Relaxed structures: P42/nmc HgI2(001) on P42/mnm SnO2(100)

3 cells of HgI2(001) on 4 of SnO2(100), with [110] along [001]; the film is strained by +2.9% and +1.8% in the plane and −2.9% along its normal. The learned potential PET-MAD placed the film on the substrate, for up to three pairs of terminations. DFT then relaxed up to 6 Å on each side of the interface, with the rest of the substrate held and the rest of the film rigid, and the same atoms of each slab alone.

The interface (12 Hg, 24 I, 64 O and 32 Sn atoms), relaxed in r2SCAN+rVV10:
132
Lattice="-6.4097 0 0 -3.2048 -9.5039 0 0 0 56" pbc="T T F"
O -6.411 -7.779 6.51
O -3.206 -7.779 6.51
O -6.411 -3.027 6.51
O -3.206 -3.027 6.51
Sn -8.013 -7.183 7.544
Sn -4.808 -7.183 7.544
Sn -4.808 -2.431 7.544
Sn -1.603 -2.431 7.544
O -6.41 -6.079 8.403
O -3.205 -6.079 8.403
O -6.41 -1.327 8.403
O -3.205 -1.327 8.403
O -8.013 -8.531 9.061
O -4.809 -8.531 9.061
O -4.809 -3.779 9.061
O -1.604 -3.779 9.061
Sn -6.411 -9.499 9.946
Sn -3.206 -9.499 9.946
Sn -6.411 -4.747 9.946
Sn -3.206 -4.747 9.946
O -8.013 -5.681 10.854
O -4.809 -5.681 10.854
O -4.809 -0.93 10.854
O -1.604 -0.93 10.854
O -6.41 -8.053 11.405
O -3.205 -8.053 11.405
O -6.41 -3.301 11.405
O -3.205 -3.301 11.405
Sn -8.012 -7.128 12.318
Sn -4.807 -7.128 12.318
Sn -4.807 -2.376 12.318
Sn -1.602 -2.376 12.318
O -6.41 -6.204 13.241
O -3.205 -6.204 13.241
O -6.41 -1.452 13.241
O -3.205 -1.452 13.241
O -8.012 -8.58 13.77
O -4.807 -8.58 13.77
O -4.807 -3.828 13.77
O -1.602 -3.828 13.77
Sn -6.41 -4.752 14.694
Sn -3.205 -4.752 14.694
Sn -3.205 0 14.694
Sn 0 0 14.694
O -8.012 -5.676 15.617
O -4.807 -5.676 15.617
O -4.807 -0.923 15.617
O -1.602 -0.923 15.617
O -6.41 -8.052 16.146
O -3.205 -8.052 16.146
O -6.41 -3.3 16.146
O -3.205 -3.3 16.146
Sn -8.012 -7.128 17.07
Sn -4.807 -7.128 17.07
Sn -4.807 -2.376 17.07
Sn -1.602 -2.376 17.07
O -6.41 -6.204 17.993
O -3.205 -6.204 17.993
O -6.41 -1.452 17.993
O -3.205 -1.452 17.993
O -8.012 -8.58 18.522
O -4.807 -8.58 18.522
O -4.807 -3.828 18.522
O -1.602 -3.828 18.522
Sn -6.41 -4.752 19.446
Sn -3.205 -4.752 19.446
Sn -3.205 0 19.446
Sn 0 0 19.446
O -8.013 -5.682 20.356
O -4.806 -5.683 20.354
O -4.807 -0.929 20.358
O -1.603 -0.929 20.356
O -6.41 -8.065 20.911
O -3.203 -8.065 20.913
O -6.409 -3.313 20.917
O -3.205 -3.311 20.914
Sn -8.012 -7.124 21.816
Sn -4.807 -7.126 21.813
Sn -4.804 -2.368 21.821
Sn -1.604 -2.37 21.818
O -6.408 -6.147 22.686
O -3.207 -6.149 22.694
O -6.412 -1.397 22.696
O -3.201 -1.392 22.706
O -8.012 -8.44 23.373
O -4.806 -8.449 23.365
O -4.803 -3.696 23.366
O -1.606 -3.692 23.375
Sn -6.412 -4.81 24.201
Sn -3.206 -4.818 24.216
Sn -6.407 -0.058 24.207
Sn -3.203 -0.049 24.23
O -8.005 -5.467 25.215
O -4.818 -5.438 25.228
O -4.811 -0.707 25.219
O -1.593 -0.662 25.257
I -6.322 -8.098 27.763
I -6.427 -2.044 27.844
I -3.164 -4.99 28.047
Hg -1.738 -0.452 29.408
Hg -8.041 -6.764 29.615
Hg -4.95 -3.569 29.705
I -3.277 -8.389 31.187
I -3.281 -1.873 31.279
I -6.469 -5.192 31.396
I -6.466 -8.301 33.895
I -3.261 -5.133 33.895
I -6.466 -1.965 33.895
Hg -4.864 -6.715 35.614
Hg -1.659 -3.547 35.614
Hg -4.864 -0.379 35.614
I -3.261 -8.299 37.329
I -6.465 -5.131 37.329
I -3.261 -1.963 37.329
I -6.454 -8.29 40.001
I -3.249 -5.122 40.001
I -6.454 -1.954 40.001
Hg -8.073 -6.723 41.715
Hg -4.868 -3.555 41.715
Hg -1.663 -0.387 41.715
I -3.265 -8.299 43.433
I -6.47 -5.131 43.433
I -3.265 -1.963 43.433
I -6.46 -8.305 46.016
I -3.255 -5.137 46.016
I -6.46 -1.969 46.016
Hg -4.86 -6.719 47.733
Hg -1.655 -3.551 47.733
Hg -4.86 -0.383 47.733
I -3.253 -8.298 49.447
I -6.458 -5.13 49.447
I -3.253 -1.962 49.447

The strained slab of P42/nmc HgI2(001) alone (12 Hg and 24 I atoms), relaxed in r2SCAN+rVV10:
36
Lattice="-6.4097 0 0 -3.2048 -9.5039 0 0 0 35.84" pbc="T T F"
I -6.493 -8.323 7.13
I -3.285 -5.161 7.14
I -6.492 -1.996 7.131
Hg -4.851 -3.54 8.846
Hg -1.647 -0.372 8.839
Hg -8.052 -6.714 8.857
I -3.263 -8.303 10.565
I -6.465 -5.127 10.564
I -3.259 -1.959 10.56
I -6.473 -8.295 13.159
I -3.268 -5.127 13.159
I -6.473 -1.959 13.159
Hg -4.871 -6.709 14.877
Hg -1.666 -3.541 14.877
Hg -4.871 -0.373 14.877
I -3.268 -8.293 16.592
I -6.473 -5.125 16.592
I -3.268 -1.957 16.592
I -6.461 -8.284 19.264
I -3.256 -5.116 19.264
I -6.461 -1.948 19.264
Hg -8.08 -6.717 20.977
Hg -4.875 -3.549 20.977
Hg -1.67 -0.381 20.977
I -3.272 -8.293 22.696
I -6.477 -5.125 22.696
I -3.272 -1.957 22.696
I -6.467 -8.299 25.279
I -3.262 -5.131 25.279
I -6.467 -1.963 25.279
Hg -4.867 -6.713 26.996
Hg -1.662 -3.545 26.996
Hg -4.867 -0.377 26.996
I -3.26 -8.292 28.71
I -6.465 -5.124 28.71
I -3.26 -1.956 28.71
